Relaxed structures from a DFT study of an O vacancy in amorphous In-Zn oxide (In:Zn = 5:1)

They can include metastable forms and reference structures, such as a clean host or a free molecule. Learned potentials proposed many of the starting structures, and made any amorphous part.

A periodic cell (In60O101Zn12, charge +2), relaxed in r2SCAN:
173
Lattice="13.2377 0 0 0 13.2377 0 0 0 13.2377" pbc="T T T"
O 0.453 9.504 0.025
In 3.2 12.902 0.002
O 12.059 4.249 0.112
O 5.043 6.486 0.121
O 9.526 1.131 0.229
O 11.324 7.273 0.355
In 5.874 8.358 0.447
O 12.442 0.814 0.489
In 7.829 13.21 0.513
In 13.053 6.053 0.64
O 5.048 12.023 0.63
O 6.564 1.577 0.924
O 3.67 9.015 0.903
Zn 0.731 11.333 0.902
In 13.191 2.673 0.976
In 11.672 9.347 1.04
O 9.256 11.608 0.977
O 7.39 4.315 1.087
In 9.04 7.212 1.051
O 4.32 4.007 1.165
O 3.827 1.218 1.26
In 10.865 13.039 1.258
O 1.791 6.501 1.384
O 12.181 11.387 1.701
O 1.579 3.606 1.848
In 5.722 5.465 1.783
O 6.262 9.813 1.955
O 2.371 11.774 1.952
O 9.444 9.018 2.12
In 4.244 10.708 2.126
O 7.088 7.155 2.16
In 5.462 0.243 2.393
In 3.374 2.734 2.626
In 7.191 2.894 2.576
In 2.829 7.892 2.559
O 7.448 12.755 2.616
O 9.597 5.991 2.673
In 8.153 10.735 2.694
O 12.095 2.804 2.759
O 12.619 5.811 2.779
In 10.857 4.432 3.06
O 4.442 6.669 3.107
O 12.033 9.17 3.096
O 9.14 2.945 3.213
O 11.017 0.093 3.311
O 5.401 2.078 3.435
In 1.144 4.712 3.509
In 5.906 8.398 3.574
O 6.466 4.62 3.671
O 1.517 8.906 3.776
O 4.08 9.353 3.764
O 4.587 12.144 3.788
O 2.161 1.429 3.919
In 7.942 6.022 3.926
In 11.906 11.394 3.889
In 2.383 12.581 3.926
In 13.155 7.612 3.986
In 10.189 8.722 4.044
In 12.923 1.461 4.101
In 9.651 1.314 4.258
O 3.22 4.114 4.258
O 9.75 10.797 4.295
O 0.245 12.763 4.451
O 7.09 9.88 4.664
O 1.306 6.291 4.765
O 0.448 3.303 5.015
In 4.581 5.669 5.015
O 6.351 7.038 5.107
O 9.007 7.389 5.127
O 10.635 4.74 5.153
Zn 5.463 2.562 5.291
Zn 5.565 11.206 5.337
O 11.663 7.96 5.406
O 11.335 1.886 5.505
In 2.75 9.387 5.489
O 2.275 11.436 5.64
In 2.342 2.674 5.749
O 7.322 2.163 5.768
O 9.242 0.17 5.883
O 12.168 10.996 5.994
O 3.555 7.19 6.239
In 7.499 8.437 6.248
In 8.872 11.37 6.203
In 12.098 3.765 6.27
O 5.583 4.341 6.341
In 10.509 6.421 6.369
O 4.138 1.883 6.521
O 4.616 9.985 6.621
O 6.865 12.052 6.554
In 0.589 12.216 6.706
In 1.64 6.212 6.814
O 1.089 8.533 6.805
In 7.751 3.787 6.956
In 12.298 9.248 7.048
O 1.39 1.088 7.086
O 2.51 4.32 7.084
O 12.676 5.58 7.123
O 9.083 9.516 7.091
In 7.502 0.668 7.233
In 10.563 1.076 7.321
O 8.769 5.537 7.331
Zn 4.763 8.072 7.468
Zn 3.229 0.75 7.838
In 4.364 3.825 8.012
O 11.122 7.633 7.974
O 6.617 7.837 8.008
O 12.224 0.037 8.061
O 8.974 2.294 8.063
O 11.737 2.827 8.115
O 9.314 12.391 8.243
O 1.143 10.98 8.344
Zn 4.641 10.863 8.402
In 1.859 8.966 8.731
In 0.212 1.78 8.764
O 6.728 4.1 8.837
In 7.448 6.123 8.877
O 1.287 6.811 8.91
O 3.573 12.462 8.948
In 9.783 8.942 8.986
O 11.552 10.057 9.027
In 12.443 6.364 9.065
O 3.915 8.903 9.06
O 3.938 2.142 9.225
O 6.841 0.816 9.294
O 4.082 5.435 9.368
In 11.174 12.075 9.449
Zn 10.495 3.26 9.601
O 1.105 3.597 9.806
O 5.902 11.536 9.782
Zn 4.95 0.403 9.882
Zn 7.392 2.579 9.93
In 7.908 12.17 9.892
O 9.022 7.227 9.997
O 1.364 0.682 10.131
In 1.833 11.797 10.218
O 11.411 4.96 10.314
In 2.226 5.543 10.319
O 8.513 10.021 10.326
Zn 4.558 7.696 10.495
O 6.26 6.591 10.577
O 1.351 9.604 10.631
O 12.077 7.695 10.663
O 11.814 1.907 10.771
Zn 5.296 4.831 10.825
O 12.738 11.874 10.821
In 2.608 2.328 10.876
O 9.093 2.899 10.96
In 7.468 8.256 11.032
O 9.765 12.616 10.97
In 12.581 9.716 11.173
In 12.921 3.808 11.431
Zn 10.097 1.243 11.631
O 6.391 3.383 11.597
In 10.612 6.593 11.567
O 3.014 7.215 11.593
O 4.161 0.962 11.724
O 3.602 4.069 11.748
O 5.6 9.066 11.705
O 3.347 11.056 11.747
In 13.181 0.499 11.814
In 5.412 11.154 11.797
O 0.992 5.438 12.095
O 7.346 11.975 12.108
O 1.026 2.34 12.365
In 2.417 9.126 12.4
O 10.916 9.824 12.394
In 9.068 10.643 12.351
In 8.219 3.988 12.525
O 8.983 5.915 12.584
O 1.339 12.422 12.622
In 4.996 2.516 13.003
O 8.039 8.684 12.98
In 3.072 5.545 13.226

A periodic cell (In60O101Zn12, charge +2), relaxed in HSE06:
173
Lattice="13.2377 0 0 0 13.2377 0 0 0 13.2377" pbc="T T T"
O 0.471 9.528 0.016
In 3.213 12.926 0.003
O 12.09 4.238 0.1
O 5.036 6.498 0.143
O 9.536 1.072 0.247
O 11.354 7.273 0.343
In 5.873 8.355 0.448
O 12.438 0.798 0.476
In 7.837 13.181 0.532
In 13.065 6.03 0.635
O 5.023 12.006 0.606
O 6.575 1.553 0.936
O 3.648 9.022 0.888
Zn 0.745 11.357 0.9
In 13.175 2.655 0.973
In 11.739 9.337 1.029
O 9.261 11.579 0.999
O 7.347 4.29 1.062
In 9.046 7.212 1.067
O 4.311 4 1.156
O 3.849 1.212 1.279
In 10.877 13.007 1.258
O 1.804 6.473 1.365
O 12.201 11.379 1.731
In 5.707 5.457 1.786
O 1.551 3.54 1.897
O 6.24 9.794 1.944
O 2.378 11.783 1.959
O 7.076 7.145 2.148
In 4.236 10.707 2.113
O 9.396 8.99 2.167
In 5.463 0.242 2.405
In 2.837 7.88 2.523
In 3.382 2.731 2.631
In 7.191 2.898 2.57
O 9.566 5.925 2.639
O 7.416 12.7 2.598
O 12.062 2.781 2.747
In 8.14 10.707 2.701
O 12.628 5.788 2.759
In 10.859 4.419 3.077
O 4.434 6.664 3.107
O 12.025 9.134 3.074
O 11.002 0.078 3.307
O 9.115 2.92 3.251
O 5.427 2.072 3.448
In 1.148 4.698 3.515
In 5.886 8.392 3.561
O 6.474 4.625 3.656
O 4.065 9.347 3.74
O 1.523 8.819 3.773
O 4.58 12.137 3.772
O 2.21 1.42 3.936
In 7.931 6.038 3.901
In 11.909 11.411 3.897
In 2.384 12.587 3.917
In 13.134 7.578 3.974
In 12.905 1.471 4.102
In 10.195 8.742 4.056
In 9.674 1.304 4.268
O 3.218 4.119 4.25
O 9.756 10.798 4.317
O 0.241 12.793 4.439
O 7.08 9.859 4.642
O 1.21 6.236 4.811
O 0.445 3.277 5.005
In 4.589 5.668 5.011
O 6.352 7.041 5.078
O 9.017 7.379 5.104
O 10.694 4.759 5.151
Zn 5.474 2.549 5.315
Zn 5.568 11.202 5.332
O 11.659 7.964 5.398
O 11.335 1.912 5.502
In 2.737 9.378 5.462
O 2.239 11.41 5.593
In 2.335 2.666 5.732
O 9.272 0.182 5.903
O 7.297 2.15 5.883
O 12.21 10.989 5.978
O 3.536 7.175 6.219
In 7.513 8.428 6.214
In 8.873 11.379 6.217
In 12.133 3.785 6.278
O 5.562 4.35 6.358
In 10.508 6.422 6.365
O 4.111 1.912 6.533
O 6.883 12.067 6.518
O 4.584 9.998 6.61
In 0.606 12.209 6.703
In 1.63 6.216 6.825
O 1.085 8.556 6.823
In 7.748 3.779 7.011
In 12.291 9.245 7.029
O 1.38 1.068 7.094
O 2.454 4.307 7.072
O 9.063 9.52 7.088
O 12.653 5.593 7.151
In 7.544 0.636 7.288
In 10.585 1.118 7.315
O 8.761 5.537 7.306
Zn 4.747 8.09 7.439
Zn 3.215 0.771 7.858
O 6.607 7.826 7.946
In 4.301 3.823 7.979
O 11.114 7.652 7.955
O 12.197 0.045 8.067
O 9.022 2.307 8.105
O 11.78 2.837 8.109
O 9.257 12.381 8.25
O 1.192 11.013 8.348
Zn 4.636 10.87 8.413
In 1.856 8.985 8.732
In 0.22 1.771 8.77
O 6.771 4.135 8.875
In 7.451 6.155 8.851
O 1.274 6.818 8.912
O 3.904 8.907 9.045
In 9.782 8.954 8.978
O 11.535 10.085 9.001
O 3.601 12.488 8.962
In 12.43 6.396 9.068
O 3.931 2.165 9.235
O 6.859 0.815 9.324
O 4.06 5.417 9.336
In 11.158 12.093 9.449
Zn 10.517 3.258 9.615
O 1.114 3.589 9.814
O 5.92 11.522 9.803
Zn 4.957 0.44 9.892
Zn 7.416 2.586 9.947
In 7.913 12.152 9.931
O 9.013 7.237 9.977
O 1.372 0.691 10.135
In 1.849 11.813 10.217
O 11.43 4.982 10.322
In 2.226 5.551 10.31
O 8.538 10.004 10.358
O 6.256 6.614 10.549
Zn 4.566 7.727 10.495
O 12.022 7.74 10.639
O 1.328 9.61 10.62
O 11.821 1.922 10.78
Zn 5.297 4.819 10.767
O 12.736 11.891 10.811
In 2.61 2.349 10.889
O 9.102 2.919 10.999
In 7.485 8.243 11.047
O 9.765 12.636 10.952
In 12.568 9.746 11.158
In 12.94 3.812 11.426
O 6.383 3.394 11.604
In 10.622 6.594 11.569
O 3.015 7.236 11.581
O 4.16 1.003 11.745
Zn 10.098 1.252 11.652
O 3.588 4.106 11.729
O 5.627 9.069 11.72
O 3.347 11.046 11.714
In 13.193 0.506 11.809
In 5.411 11.145 11.801
O 0.985 5.46 12.069
O 7.358 11.941 12.137
O 1.024 2.343 12.367
In 2.411 9.145 12.378
O 10.946 9.869 12.428
In 9.067 10.606 12.389
In 8.196 4.035 12.508
O 8.999 5.933 12.589
O 1.365 12.447 12.618
In 5.026 2.522 13.024
O 8.052 8.665 12.986
In 3.09 5.574 13.191

A periodic cell (In60O101Zn12), relaxed in r2SCAN:
173
Lattice="13.2377 0 0 0 13.2377 0 0 0 13.2377" pbc="T T T"
O 12.081 4.308 0.015
O 5.283 6.404 0.039
O 0.458 9.472 0.022
In 3.2 12.873 0.033
O 9.555 1.117 0.11
O 11.255 7.296 0.28
In 13.07 6.139 0.397
In 5.924 8.328 0.423
In 7.859 13.181 0.451
O 12.516 0.805 0.598
O 5.046 11.969 0.575
O 3.703 8.988 0.842
O 6.55 1.415 0.866
Zn 0.723 11.302 0.917
In 13.131 2.748 0.962
O 9.207 11.61 1.001
O 4.351 3.984 1.073
O 1.828 6.555 1.059
In 9.028 7.167 1.068
In 11.67 9.322 1.06
In 10.871 13.008 1.181
O 3.832 1.186 1.291
O 7.614 4.081 1.358
In 5.883 5.346 1.711
O 12.184 11.379 1.741
O 1.551 3.523 1.902
O 6.283 9.77 1.927
O 2.376 11.73 1.936
O 9.434 9.019 2.082
In 4.282 10.695 2.105
O 7.123 7.107 2.159
In 5.524 0.295 2.436
In 2.803 7.869 2.45
In 3.429 2.756 2.635
O 11.806 2.906 2.621
O 12.771 5.898 2.581
In 8.152 10.656 2.745
O 9.676 6.235 2.843
O 7.513 12.693 2.759
O 4.412 6.663 2.962
In 11.012 4.723 3.109
O 11.995 9.109 3.093
In 7.442 2.985 3.188
O 10.801 0.06 3.272
O 5.429 2.123 3.453
In 1.122 4.655 3.543
In 5.874 8.322 3.533
O 6.227 4.721 3.636
O 1.503 8.8 3.711
O 4.063 9.33 3.715
O 4.635 12.114 3.746
In 8.926 0.843 3.918
In 11.848 11.387 3.892
In 2.337 12.613 3.869
O 2.551 1.385 4.012
In 12.378 1.466 4.03
In 13.115 7.564 4.013
In 10.146 8.554 4.014
In 7.923 5.956 4.097
O 3.153 4.139 4.238
O 9.75 10.674 4.337
O 0.149 12.922 4.358
O 7.073 9.808 4.616
O 8.579 4.115 4.786
O 1.162 6.199 4.843
O 0.396 3.122 4.889
In 4.582 5.621 4.913
O 11.328 5.139 5.075
O 6.313 7.059 5.131
Zn 5.3 2.394 5.345
O 9.006 7.337 5.328
Zn 5.58 11.162 5.291
O 11.645 8.005 5.434
In 2.726 9.363 5.422
O 11.115 2.148 5.488
O 2.147 11.399 5.514
In 2.262 2.592 5.742
O 9.227 0.075 5.814
O 7.049 1.886 5.941
O 12.168 11.051 5.971
O 3.522 7.143 6.17
In 12.245 3.782 6.326
O 5.554 4.287 6.274
In 7.485 8.485 6.283
In 8.947 11.301 6.29
In 10.571 6.393 6.502
O 4.573 9.96 6.577
O 6.87 11.878 6.59
O 4.03 1.893 6.658
In 7.774 3.703 6.711
In 0.562 12.276 6.666
O 1.098 8.597 6.758
In 1.625 6.189 6.862
In 12.305 9.284 7.016
O 2.445 4.265 7.063
O 1.326 1.067 7.154
In 10.48 1.167 7.176
O 9.07 9.474 7.243
In 7.466 0.494 7.353
O 12.784 5.515 7.377
Zn 4.74 8.002 7.403
O 9.127 5.176 7.695
O 12.12 0.074 7.975
Zn 3.127 0.769 7.971
O 8.878 2.277 8.044
In 4.342 3.813 7.954
O 11.265 7.638 8.007
O 6.599 7.702 7.971
O 11.637 2.855 8.122
O 9.214 12.408 8.238
O 1.233 11.068 8.313
Zn 4.705 10.852 8.355
In 1.885 9.039 8.675
In 0.064 1.75 8.83
O 6.67 4.04 8.766
In 7.478 6 8.842
O 1.348 6.923 8.912
O 11.592 10.159 8.945
O 3.931 8.866 9.012
O 3.676 12.481 9.012
Zn 10.08 3.706 9.116
In 9.954 8.853 9.117
O 3.918 2.212 9.308
O 4.052 5.45 9.304
In 12.535 6.428 9.287
O 6.808 0.74 9.429
In 11.149 12.147 9.421
O 6.007 11.255 9.745
O 1.033 3.553 9.768
Zn 4.913 0.542 9.933
Zn 7.395 2.574 9.87
In 7.921 12.071 9.943
O 8.944 7.162 9.988
O 1.372 0.682 10.136
O 11.201 4.991 10.224
In 1.842 11.817 10.221
In 2.185 5.524 10.291
Zn 4.531 7.59 10.385
O 8.623 9.958 10.379
O 6.237 6.541 10.509
O 11.663 7.916 10.616
O 1.305 9.576 10.602
Zn 5.28 4.77 10.742
O 11.881 1.799 10.761
O 12.752 11.916 10.784
In 2.526 2.372 10.899
O 9.055 2.967 10.907
In 7.382 8.271 10.901
O 9.754 12.673 10.914
In 12.553 9.794 11.185
In 12.726 3.786 11.279
Zn 10.068 1.316 11.451
O 0.408 5.772 11.487
In 10.441 6.508 11.55
O 3.034 7.17 11.599
O 6.34 3.391 11.673
O 3.417 4.218 11.656
O 5.562 9.013 11.694
O 3.313 11.028 11.711
In 5.38 11.105 11.744
O 4.076 0.981 11.75
In 13.194 0.508 11.869
O 7.351 11.86 12.111
O 0.951 2.431 12.353
In 2.41 9.09 12.358
In 9.019 10.497 12.443
O 10.997 10.105 12.509
O 1.334 12.406 12.645
In 8.225 3.787 12.67
O 8.938 5.758 12.708
O 8.051 8.575 12.897
In 5.037 2.392 13.051
In 3.33 5.623 13.209

A periodic cell (In60O101Zn12), relaxed in HSE06:
173
Lattice="13.2377 0 0 0 13.2377 0 0 0 13.2377" pbc="T T T"
O 12.123 4.284 0.022
O 0.476 9.501 0.022
In 3.215 12.907 0.036
O 9.592 1.033 0.13
O 5.262 6.413 0.053
O 11.291 7.288 0.282
In 13.089 6.113 0.395
In 5.927 8.319 0.443
O 5.005 11.928 0.529
In 7.889 13.145 0.47
O 12.536 0.777 0.587
O 6.54 1.335 0.847
O 3.684 8.994 0.838
Zn 0.737 11.333 0.91
In 13.152 2.716 0.957
In 11.737 9.307 1.049
O 9.222 11.565 1.024
O 4.34 3.977 1.063
O 1.839 6.534 1.06
In 9.025 7.165 1.095
In 10.896 12.98 1.194
O 3.861 1.179 1.315
O 7.526 4.021 1.314
In 5.866 5.342 1.709
O 12.201 11.369 1.771
O 1.547 3.484 1.93
O 6.268 9.769 1.927
O 2.381 11.749 1.943
O 7.091 7.111 2.123
In 4.272 10.697 2.094
O 9.392 8.969 2.168
In 2.816 7.865 2.431
In 5.546 0.302 2.461
In 3.439 2.752 2.64
O 11.83 2.889 2.61
O 12.789 5.887 2.576
O 9.586 6.037 2.749
In 8.142 10.637 2.748
O 7.522 12.671 2.76
O 4.406 6.667 2.972
In 11.056 4.708 3.08
O 11.996 9.072 3.07
In 7.445 2.993 3.199
O 10.8 0.068 3.272
O 5.442 2.12 3.473
In 1.139 4.646 3.543
In 5.871 8.315 3.522
O 6.229 4.726 3.621
O 1.523 8.743 3.719
O 4.068 9.335 3.707
O 4.64 12.112 3.721
In 8.926 0.838 3.921
In 11.856 11.434 3.905
In 2.338 12.625 3.859
O 2.564 1.384 4.014
In 12.373 1.477 4.033
In 13.114 7.55 4.003
In 7.935 5.93 4.101
In 10.172 8.64 4.071
O 3.154 4.142 4.23
O 0.15 12.949 4.344
O 9.763 10.718 4.358
O 7.078 9.793 4.609
O 0.389 3.125 4.885
O 8.504 4.101 4.854
In 4.592 5.617 4.906
O 1.096 6.162 4.865
O 11.285 5.126 5.055
O 6.337 7.052 5.096
O 9.041 7.334 5.28
Zn 5.569 11.147 5.285
Zn 5.302 2.393 5.373
O 11.668 8.021 5.435
In 2.723 9.371 5.408
O 11.125 2.16 5.485
O 2.138 11.4 5.482
In 2.238 2.58 5.729
O 9.229 0.09 5.828
O 12.226 11.044 5.956
O 7.009 1.89 6.06
O 3.515 7.119 6.162
In 7.509 8.456 6.244
In 12.245 3.804 6.304
O 5.507 4.296 6.293
In 8.906 11.319 6.297
In 10.59 6.4 6.491
O 4.544 9.964 6.575
O 6.856 11.895 6.564
O 3.984 1.908 6.653
In 0.589 12.267 6.672
In 7.755 3.704 6.766
O 1.111 8.62 6.775
In 1.616 6.189 6.855
In 12.318 9.292 7.018
O 2.373 4.25 7.051
O 1.302 1.047 7.156
In 10.482 1.204 7.166
O 9.057 9.477 7.21
In 7.47 0.471 7.394
O 12.734 5.545 7.357
Zn 4.733 8.005 7.389
O 9.145 5.21 7.695
In 4.264 3.818 7.926
O 6.604 7.68 7.907
O 12.079 0.092 7.987
Zn 3.106 0.783 7.981
O 11.252 7.671 7.993
O 8.918 2.3 8.08
O 11.672 2.875 8.099
O 9.152 12.383 8.245
O 1.255 11.076 8.32
Zn 4.695 10.857 8.372
In 1.885 9.036 8.686
In 0.055 1.75 8.836
O 6.723 4.074 8.775
In 7.492 6.032 8.831
O 1.325 6.912 8.899
O 11.563 10.179 8.933
O 3.925 8.864 9.004
O 3.687 12.503 9.014
Zn 10.113 3.74 9.093
In 9.929 8.875 9.089
O 3.904 2.231 9.305
O 4.026 5.428 9.281
In 12.513 6.445 9.263
O 6.817 0.746 9.449
In 11.135 12.162 9.42
O 1.027 3.548 9.775
O 6.007 11.266 9.769
Zn 4.912 0.574 9.939
Zn 7.438 2.581 9.859
O 8.954 7.179 9.985
In 7.917 12.063 9.979
O 1.373 0.685 10.127
O 11.222 5.012 10.237
In 1.854 11.825 10.218
In 2.179 5.547 10.294
Zn 4.547 7.638 10.415
O 8.631 9.942 10.403
O 6.239 6.566 10.486
O 11.674 7.921 10.604
O 1.273 9.565 10.592
Zn 5.269 4.771 10.696
O 11.895 1.813 10.775
O 12.741 11.922 10.784
In 2.525 2.39 10.9
O 9.752 12.697 10.887
O 9.051 2.979 10.957
In 7.419 8.243 10.954
In 12.536 9.809 11.164
In 12.746 3.789 11.285
Zn 10.075 1.332 11.477
O 0.425 5.764 11.509
O 3.383 4.253 11.64
In 10.467 6.53 11.555
O 3.031 7.197 11.59
O 6.315 3.417 11.673
O 5.603 9.008 11.719
O 3.312 10.989 11.65
O 4.074 1.025 11.767
In 5.379 11.086 11.753
In 13.21 0.51 11.858
O 7.369 11.828 12.137
In 2.401 9.109 12.342
O 0.963 2.417 12.352
O 11.008 10.084 12.525
In 9.032 10.474 12.464
In 8.181 3.867 12.638
O 1.373 12.423 12.626
O 8.948 5.8 12.697
O 8.072 8.574 12.928
In 5.074 2.393 13.074
In 3.33 5.629 13.192

A periodic cell (In60O101Zn12), relaxed in r2SCAN:
173
Lattice="13.2377 0 0 0 13.2377 0 0 0 13.2377" pbc="T T T"
O 12.059 4.281 0
O 5.26 6.397 0.049
O 0.441 9.476 0.016
In 3.183 12.862 0.034
O 9.512 1.102 0.152
O 11.239 7.286 0.253
In 5.912 8.317 0.406
In 13.014 6.098 0.463
In 7.813 13.162 0.471
O 12.455 0.807 0.579
O 5.038 11.969 0.591
O 3.675 8.968 0.847
O 6.543 1.432 0.913
Zn 0.702 11.297 0.92
In 13.076 2.736 0.987
In 9.03 7.155 1.044
In 11.661 9.312 1.045
O 9.178 11.603 0.998
O 4.32 3.978 1.083
O 1.793 6.511 1.073
In 10.84 12.992 1.208
O 3.813 1.178 1.293
O 7.596 4.119 1.334
In 5.838 5.345 1.73
O 12.166 11.374 1.754
O 1.504 3.47 1.941
O 6.258 9.748 1.92
O 2.357 11.723 1.938
O 9.423 9.033 2.024
In 4.255 10.676 2.102
O 7.117 7.094 2.157
In 5.485 0.277 2.451
In 2.777 7.834 2.454
In 3.403 2.746 2.641
O 12.698 5.828 2.63
O 11.77 2.907 2.667
In 8.126 10.636 2.738
O 9.711 6.293 2.84
O 7.476 12.667 2.765
O 4.403 6.641 2.972
In 7.431 2.941 3.07
O 12.002 9.074 3.066
O 10.786 0.058 3.295
In 10.835 4.628 3.29
O 5.417 2.114 3.45
In 5.845 8.312 3.532
In 1.066 4.623 3.566
O 6.247 4.684 3.646
O 1.472 8.747 3.718
O 4.029 9.309 3.706
O 4.606 12.092 3.751
In 8.886 0.816 3.913
In 10.143 8.545 3.943
In 11.832 11.382 3.899
In 2.318 12.605 3.872
O 2.563 1.369 4.032
In 7.906 5.978 4.026
In 13.078 7.502 4.024
In 12.355 1.474 4.071
O 3.149 4.132 4.24
O 9.73 10.665 4.315
O 0.131 12.929 4.379
O 8.757 4.119 4.535
O 7.035 9.807 4.611
O 0.401 3.097 4.947
In 4.587 5.595 4.934
O 1.152 6.167 4.869
O 6.296 7.04 5.121
O 11.376 5.206 5.167
O 8.956 7.394 5.241
Zn 5.354 2.414 5.339
Zn 5.568 11.163 5.297
O 11.609 8.035 5.422
In 2.697 9.345 5.411
O 11.087 2.222 5.504
O 2.115 11.375 5.5
O 9.255 0.068 5.81
In 2.305 2.59 5.752
O 7.144 1.907 5.873
O 12.139 11.051 5.976
O 3.523 7.143 6.167
O 5.649 4.279 6.28
In 7.457 8.484 6.272
In 8.958 11.29 6.283
In 12.272 3.812 6.385
In 10.46 6.478 6.465
In 7.902 3.722 6.552
O 4.548 9.975 6.575
O 6.886 11.906 6.559
O 4.097 1.882 6.655
In 0.554 12.266 6.662
O 1.087 8.597 6.758
In 1.665 6.17 6.884
O 2.547 4.263 7.049
In 12.298 9.273 7.008
O 1.364 1.051 7.153
In 10.499 1.165 7.163
O 9.066 9.456 7.234
In 7.485 0.515 7.332
O 8.878 5.366 7.429
Zn 4.712 8.032 7.402
O 12.922 5.449 7.465
O 12.132 0.061 7.965
Zn 3.168 0.764 7.956
O 8.916 2.348 8.025
In 4.414 3.801 7.975
O 11.27 7.592 7.997
O 6.559 7.762 7.978
O 11.674 2.81 8.145
O 9.217 12.422 8.233
O 1.218 11.072 8.316
Zn 4.676 10.841 8.369
In 1.867 9.046 8.675
In 0.113 1.726 8.816
In 7.394 6.008 8.794
O 6.569 4.059 8.893
O 1.367 6.949 8.93
O 11.582 10.14 8.934
O 3.914 8.891 9.022
O 3.661 12.473 9.019
In 9.951 8.822 9.11
O 3.924 2.192 9.311
O 4.04 5.471 9.298
In 12.552 6.406 9.299
O 6.816 0.742 9.394
Zn 10.212 3.412 9.356
In 11.146 12.132 9.407
O 5.991 11.282 9.744
O 1.053 3.523 9.771
Zn 4.919 0.52 9.933
Zn 7.359 2.575 9.872
In 7.916 12.063 9.932
O 8.921 7.133 9.951
O 1.364 0.671 10.16
O 11.19 4.947 10.222
In 1.83 11.812 10.226
In 2.184 5.518 10.286
Zn 4.505 7.578 10.373
O 8.616 9.948 10.366
O 6.214 6.553 10.506
O 11.645 7.904 10.598
O 1.294 9.588 10.607
Zn 5.302 4.748 10.708
O 11.832 1.811 10.765
O 12.736 11.915 10.779
In 2.535 2.357 10.912
O 9.031 2.879 10.934
In 7.37 8.265 10.877
O 9.75 12.631 10.917
In 12.539 9.786 11.182
In 12.759 3.777 11.291
Zn 10.064 1.242 11.524
O 0.397 5.762 11.473
In 10.428 6.484 11.519
O 3.421 4.207 11.65
O 3.018 7.17 11.606
O 6.332 3.366 11.701
O 5.551 9.018 11.687
O 3.301 11.035 11.729
In 5.369 11.104 11.746
O 4.085 0.963 11.757
In 13.173 0.508 11.868
O 7.336 11.862 12.106
O 0.94 2.416 12.37
In 2.393 9.086 12.361
In 9.005 10.489 12.436
O 10.984 10.104 12.501
In 8.207 3.785 12.66
O 8.928 5.744 12.683
O 1.309 12.409 12.656
O 8.037 8.559 12.876
In 5.023 2.386 13.068
In 3.307 5.619 13.196
